Relaxed surfaces of MnLiMgGa2In12As16 (Fmm2)

Miller indices refer to the conventional cell with roughly a = 17.0 Å, b = 17.0 Å, c = 12.1 Å. A slab's termination, or an adsorbate's site, needn't be the most stable one. Unless it was free, the lattice is the bulk crystal's, which may come from another functional.

A (111) slab (32 As, 4 Ga, 24 In, 2 Li, 2 Mg and 2 Mn atoms, net moment 8.1 μB), relaxed in r2SCAN+rVV10 with the first 33 atoms held:
66
Lattice="10.418 0 0 -3.4836 9.8202 0 0 0 29.492" pbc="T T F"
As 2.491 0.033 11.517
In 6.921 2.416 11.548
Mn 3.498 4.89 11.546
As 2.621 7.304 11.511
Ga -3.459 9.805 11.538
As 9.574 2.295 11.58
As 5.995 4.881 11.561
In -0.101 7.379 11.63
As 6.102 8.62 13.525
In 3.535 1.214 13.626
In 0.077 3.682 13.635
As 2.688 3.708 13.59
As 6.118 1.297 13.738
In 6.921 6.123 13.691
In 3.451 8.672 13.655
As -0.844 6.155 13.812
As 2.491 7.339 15.74
In -3.351 9.783 15.68
As -0.845 2.443 15.779
Li 6.954 2.45 15.767
As 6.118 4.783 15.754
In 3.535 4.921 15.769
Ga 0.025 7.345 15.793
As -0.744 9.691 15.774
In 6.935 6.075 17.831
As -0.833 6.214 17.811
As 6.099 1.211 17.91
Mg 8.662 1.243 17.854
In 0.133 3.766 17.879
In 3.383 8.476 17.941
As 6.104 8.616 17.947
In 3.458 1.186 17.954
As 2.74 3.731 18.005
As -0.936 2.643 7.037
As 6.445 4.901 7.021
Li 0.092 7.284 7.093
As 2.702 7.323 7.163
As -0.933 9.647 7.197
In 3.971 5.104 7.633
In 0.109 0.405 7.743
Ga 7.204 2.756 7.804
In 3.417 1.138 9.294
As 6.069 1.26 9.305
As -0.863 6.192 9.345
Mg 1.699 6.191 9.28
In 3.543 8.631 9.311
In -0.124 3.602 9.398
In 6.933 6.03 9.407
As 2.627 3.671 9.457
As 6.148 8.585 9.552
As 9.563 2.355 20.048
As 5.978 4.893 20.008
As -1.017 9.759 20.045
Ga 3.506 4.839 20.095
As 2.64 7.162 20.076
In -0.008 7.328 20.099
In 6.846 2.394 20.234
Mn 6.881 9.725 20.179
In 3.716 1.499 21.686
In 0.32 4.074 21.651
In 7.134 6.507 21.692
In 3.748 8.866 21.728
As 2.836 3.89 22.265
As -0.789 6.276 22.409
As 6.223 8.795 22.426
As 6.162 1.291 22.538

A (111) slab (32 As, 4 Ga, 24 In, 2 Li, 2 Mg and 2 Mn atoms, net moment 8.4 μB), relaxed in r2SCAN+rVV10 with the first 33 atoms held:
66
Lattice="10.418 0 0 -3.4836 9.8202 0 0 0 29.4654" pbc="T T F"
In 3.451 1.175 11.477
As 6.102 1.314 11.456
Mg 1.695 6.163 11.499
In 3.584 8.686 11.524
In -0.101 3.575 11.586
As 2.621 3.716 11.592
As -0.868 6.131 11.555
In 6.909 6.105 11.599
As 6.191 8.65 11.651
As 2.491 0.033 13.672
As 9.574 2.295 13.736
In 6.921 2.416 13.704
Mn 3.498 4.89 13.701
As 5.995 4.881 13.716
As 2.621 7.304 13.667
Ga -3.459 9.805 13.693
In -0.101 7.379 13.785
As 2.688 3.708 15.745
As 6.102 8.62 15.68
In 3.535 1.214 15.781
In 0.077 3.682 15.791
In 6.921 6.123 15.847
In 3.451 8.672 15.811
As 6.118 1.297 15.894
As -0.844 6.155 15.967
In -3.351 9.783 17.836
As -0.845 2.443 17.934
Li 6.954 2.45 17.922
As 6.118 4.783 17.909
In 3.535 4.921 17.924
Ga 0.025 7.345 17.948
As 2.491 7.339 17.896
As -0.744 9.691 17.929
As -0.746 6.227 6.797
As 2.676 3.781 6.995
As 6.243 8.681 7.062
As 6.245 1.513 7.214
In 0.151 4.035 7.696
In 7.311 6.368 7.697
In 3.69 1.545 7.834
In 3.802 9.023 7.801
Li -0.064 7.206 9.128
In 3.552 4.864 9.222
In -3.419 9.802 9.34
Ga 6.941 2.42 9.383
As 9.421 2.412 9.423
As 2.56 7.353 9.391
As -0.812 9.611 9.416
As 6.175 4.776 9.453
As -0.867 6.172 19.942
As 6.026 1.166 20.017
Mg 8.626 1.208 19.994
In 6.888 6.038 20.047
In 0.099 3.73 20.076
As 2.715 3.659 20.134
As 6.128 8.595 20.098
In 3.381 1.079 20.212
In 3.385 8.427 20.168
Ga 3.717 5.205 21.687
In 6.881 2.853 21.831
In 0.292 7.607 21.782
Mn 0.248 0.212 21.903
As 9.493 2.416 22.194
As 6.019 5.194 22.451
As 2.781 7.281 22.481
As -0.863 9.814 22.483

A (010) slab (32 As, 4 Ga, 24 In, 2 Li, 2 Mg and 2 Mn atoms, net moment 8.1 μB), relaxed in r2SCAN+rVV10 with the first 33 atoms held:
66
Lattice="10.4198 0 0 -3.4538 9.8307 0 0 0 29.4108" pbc="T T F"
Li 0.013 0.019 11.483
As 2.492 0.033 11.483
As -0.794 2.362 11.483
In 7.048 2.458 11.483
Mn 3.468 4.895 11.483
As 6.036 4.935 11.483
As 2.655 7.331 11.483
Mg 5.271 7.439 11.483
In -0.018 7.464 11.483
As 2.625 3.705 13.509
In 3.486 1.216 13.558
In -0.008 3.692 13.558
As 6.097 8.605 13.612
As 6.113 1.329 13.696
In 7.017 6.103 13.741
As -0.773 6.208 13.696
In 3.432 8.643 13.741
Ga 6.943 2.446 15.733
As 9.411 2.432 15.671
In 3.474 4.902 15.67
Ga 0.006 7.361 15.733
As -0.825 9.685 15.671
As 6.112 4.77 15.794
As 2.474 7.348 15.794
In 6.957 9.817 15.796
In 3.534 1.188 17.724
In -0.051 3.728 17.724
As 6.164 1.293 17.77
As -0.824 6.244 17.77
As 2.614 3.689 17.854
In 6.969 6.131 17.908
In 3.475 8.607 17.908
As 6.108 8.62 17.956
As 6.169 4.801 6.946
As 2.485 7.412 6.946
As 9.502 2.608 7.016
As -0.69 9.83 7.016
In 0.269 0.379 7.727
Ga 7.189 2.742 7.747
In 3.662 5.169 7.724
Ga 0.204 7.692 7.747
In 6.974 6.047 9.121
In 3.393 8.584 9.121
In 3.455 1.157 9.324
As 6.093 1.272 9.323
In -0.053 3.644 9.324
As -0.82 6.17 9.323
As 6.045 8.53 9.315
As 2.581 3.642 9.517
As 9.565 2.409 19.953
Mg 1.781 2.513 20.022
In 6.894 2.508 20.031
As 5.95 4.932 19.99
As 2.681 7.248 19.99
In 0.081 7.335 20.031
As -0.897 9.823 19.953
Mn 6.943 9.798 20.014
Li 3.472 4.9 20.076
In 7.25 6.445 21.592
In 3.678 8.977 21.592
In 3.824 1.421 21.843
In 0.073 4.079 21.843
As 6.218 8.775 22.102
As 2.62 3.698 22.267
As 6.323 1.453 22.437
As -0.725 6.447 22.437

A (100) slab (32 As, 4 Ga, 24 In, 2 Li, 2 Mg and 2 Mn atoms, net moment 8.1 μB), relaxed in r2SCAN+rVV10 with the first 33 atoms held:
66
Lattice="10.418 0 0 -3.4509 9.8299 0 0 0 29.4009" pbc="T T F"
Mn 0.015 0.02 11.5
As 2.511 0.038 11.5
As -0.795 2.382 11.5
In 7.012 2.434 11.5
Li 3.47 4.896 11.5
As 6.089 4.91 11.5
Mg 5.179 7.307 11.5
In -0.026 7.422 11.5
As 2.616 7.372 11.5
As 2.635 3.718 13.513
In 3.438 1.261 13.641
In 0.052 3.661 13.641
As 6.104 8.613 13.572
As 6.09 1.35 13.729
In 7.067 6.066 13.697
As -0.744 6.193 13.729
In 3.383 8.678 13.697
As 9.425 2.427 15.72
In 3.451 4.869 15.672
As -0.833 9.697 15.72
Ga 6.959 2.469 15.751
As 6.102 4.782 15.782
As 2.491 7.342 15.782
Ga 0.025 7.384 15.751
In 6.935 9.784 15.83
In 3.584 1.151 17.805
As 6.191 1.278 17.772
In -0.101 3.763 17.805
As -0.844 6.265 17.772
As 2.621 3.698 17.929
In 6.921 6.176 17.861
In 3.535 8.576 17.861
As 6.118 8.632 17.988
As 9.448 2.571 7.003
As 6.184 4.891 6.994
As 2.566 7.455 6.994
As -0.703 9.767 7.003
In 0.25 0.353 7.687
Ga 7.145 2.795 7.755
In 3.655 5.157 7.758
Ga 0.271 7.668 7.755
In 7.022 6.037 9.221
In 3.37 8.625 9.221
In 3.408 1.192 9.259
As 6.059 1.302 9.321
In -0.004 3.611 9.259
As -0.778 6.149 9.321
As 6.076 8.573 9.422
As 2.579 3.639 9.522
Mg 1.656 2.336 20.017
As 9.512 2.414 19.984
Mn 3.473 4.9 20.027
As 5.967 4.949 19.996
As 2.693 7.269 19.996
As -0.873 9.774 19.984
In 6.863 2.474 20.056
In 0.061 7.296 20.056
Li 6.862 9.681 20.25
In 3.924 1.373 21.728
In -0.004 4.158 21.728
In 7.079 6.577 21.716
In 3.861 8.858 21.716
As 2.638 3.723 22.072
As 6.367 1.389 22.435
As -0.799 6.467 22.435
As 6.213 8.766 22.627

A (101) slab (48 As, 6 Ga, 36 In, 3 Li, 3 Mg and 3 Mn atoms, net moment 14 μB), relaxed in r2SCAN+rVV10 with the first 50 atoms held:
99
Lattice="10.4198 0 0 0 16.9993 0 0 0 30.4525" pbc="T T F"
As 2.596 2.026 12.108
In 10.382 2.075 12.122
In 10.34 6.241 12.085
As 2.585 6.371 12.124
As 2.585 10.628 12.124
In 10.34 10.758 12.085
In 10.382 14.924 12.122
As 2.596 14.973 12.108
Mg 1.759 8.5 13.29
In 6.89 8.5 13.265
In 7.019 0 13.356
Ga 6.914 4.25 13.367
As 9.382 4.188 13.381
As 9.562 8.5 13.398
Ga 6.914 12.749 13.367
As 9.382 12.811 13.381
As 9.596 0 13.452
As 6.084 2.213 14.485
As 6.135 6.287 14.521
As 6.135 10.713 14.521
As 6.084 14.786 14.485
In 3.456 2.075 14.597
In 3.505 6.241 14.626
In 3.505 10.758 14.626
In 3.456 14.924 14.597
As 2.462 0 15.78
Li 10.404 0 15.795
In 10.381 4.313 15.827
As 2.524 8.5 15.794
Mn 10.376 8.5 15.834
In 10.381 12.686 15.827
As 2.6 4.188 15.959
As 2.6 12.811 15.959
As 9.522 2.129 17.04
In 6.857 2.258 17.001
In 6.899 6.425 17.037
As 9.533 6.473 17.024
As 9.533 10.526 17.024
In 6.899 10.575 17.037
In 6.857 14.741 17.001
As 9.522 14.87 17.04
In 3.407 0 18.18
Mg 8.695 0 18.206
As 6.079 0 18.313
Ga 3.431 4.25 18.283
As 5.899 4.311 18.296
In 3.536 8.5 18.271
Ga 3.431 12.749 18.283
As 5.899 12.688 18.296
As 6.113 8.5 18.367
Mg 6.024 0 7.085
As 6.205 2.504 7.078
As 6.205 14.496 7.078
In 3.742 2.409 7.823
In 3.742 14.59 7.823
As 2.784 0 8.358
As 2.557 4.613 8.405
As 2.557 12.386 8.405
In 0.308 0 8.948
Ga 0.283 4.27 9.089
Ga 0.283 12.729 9.089
As 9.823 6.483 9.462
As 9.823 10.516 9.462
In 6.854 2.147 9.621
As 9.535 2.213 9.572
As 9.535 14.786 9.572
In 6.854 14.852 9.621
In 7.351 6.356 10.159
In 7.351 10.643 10.159
As 6.006 8.5 10.746
Li 3.457 8.5 10.807
Mn 3.474 0 10.874
As 6.003 0 10.896
In 3.42 4.2 10.907
In 3.42 12.8 10.907
As 6.09 4.246 11.041
As 6.09 12.754 11.041
As 2.576 2.215 19.431
As 2.656 6.271 19.431
As 2.656 10.729 19.431
As 2.576 14.784 19.431
In 0.019 6.332 19.535
In 0.019 10.667 19.535
In 10.318 2.459 19.551
In 10.318 14.54 19.551
In 7.169 3.757 20.525
In 7.169 13.242 20.525
As 9.374 8.5 20.559
As 9.282 0 20.703
Li 6.907 8.5 20.726
Mn 6.703 0 20.915
As 9.613 4.377 21.141
As 9.613 12.622 21.141
In 3.912 1.815 21.621
In 3.912 15.185 21.621
In 0.87 0 22.111
As 6.318 2.117 22.316
As 6.318 14.882 22.316
As 2.966 0 23.386
